Relaxed surfaces of GaZnAsS (Pmn21)

Miller indices refer to the conventional cell with roughly a = 3.9 Å, b = 7.8 Å, c = 5.5 Å. A slab's termination, or an adsorbate's site, needn't be the most stable one. Unless it was free, the lattice is the bulk crystal's, which may come from another functional.

A (010) slab (4 As, 4 Ga, 4 S and 4 Zn atoms), relaxed in r2SCAN:
16
Lattice="3.9229 0 0 0 5.5272 0 0 0 27.6944" pbc="T T F"
S 0 1.294 6.901
Zn 1.961 2.393 7.399
Ga 0 0.106 8.907
As 1.961 4.23 8.914
Ga 1.961 2.858 10.932
As 0 1.44 10.956
S 1.961 4.126 12.916
Zn 0 5.484 12.87
S 0 1.362 14.778
Zn 1.961 2.72 14.825
As 1.961 4.204 16.738
Ga 0 0.095 16.763
As 0 1.466 18.781
Ga 1.961 2.869 18.788
Zn 0 5.156 20.296
S 1.961 4.058 20.794

A (100) slab (6 As, 6 Ga, 6 S and 6 Zn atoms), relaxed in r2SCAN:
24
Lattice="5.5272 0 0 0 7.8184 0 0 0 23.7473" pbc="T T F"
As 4.282 6.814 6.64
S 4.037 2.962 6.981
Ga 3.102 0.927 7.398
Zn 2.983 4.975 7.461
Ga 5.446 6.84 8.8
Zn 5.374 2.96 8.893
As 1.299 1.023 8.954
S 1.228 4.871 8.974
As 4.102 6.782 10.845
Ga 2.731 0.966 10.931
S 3.997 2.967 10.878
Zn 2.59 4.886 10.946
Zn 5.353 2.932 12.802
Ga 5.495 6.852 12.817
As 1.338 1.036 12.902
S 1.234 4.851 12.869
S 3.992 2.947 14.773
As 4.062 6.795 14.794
Ga 2.683 0.978 14.948
Zn 2.611 4.858 14.855
Zn 0.22 2.844 16.287
Ga 0.339 6.892 16.349
S 1.273 4.857 16.766
As 1.518 1.004 17.108

A (122) slab (12 As, 12 Ga, 12 S and 12 Zn atoms), relaxed in r2SCAN with the first 16 atoms held:
48
Lattice="9.5748 0 0 3.1906 9.0513 0 0 0 23.839" pbc="T T F"
S 6.393 0.32 10.888
As 9.512 2.553 10.94
Zn 5.649 4.842 10.895
S 6.452 7.087 10.924
Zn 8.82 7.112 10.882
Ga 8.752 0.261 10.99
Ga 2.363 2.526 10.987
As 3.228 4.781 11.001
Zn 5.629 1.461 12.838
S 6.393 3.72 12.844
S 3.261 1.437 12.881
Ga 8.752 3.661 12.946
Ga 2.363 5.926 12.943
As 9.512 5.953 12.896
Zn 5.649 8.242 12.851
As 3.228 8.181 12.957
As 3.066 4.906 6.781
As 6.344 7.181 6.776
S 6.419 0.414 6.943
S 9.574 2.66 6.947
Zn 8.623 7.461 7.436
Zn 8.608 0.632 7.452
Ga 2.197 2.808 7.507
Ga 5.387 5.118 7.45
Zn 5.675 1.438 8.876
Zn 8.828 3.742 8.915
S 9.602 5.983 8.944
Ga 5.594 8.101 8.914
S 6.456 3.705 8.958
Ga 2.388 5.875 8.968
As 3.169 8.164 9.004
As 3.253 1.332 9.051
S 6.432 7.041 14.746
As 6.36 0.255 14.828
S 3.254 4.808 14.819
Ga 8.782 0.269 14.946
Zn 2.423 2.591 14.854
Zn 5.643 4.778 14.911
As 9.58 2.553 14.955
Ga 8.804 6.992 15.004
Zn 5.437 8.495 16.201
Ga 5.422 1.785 16.377
Zn 11.723 6.19 16.357
Ga 8.493 4.028 16.531
S 3.194 1.442 16.763
S 3.264 8.194 16.791
As 6.173 3.892 17.149
As 9.473 6.119 17.172
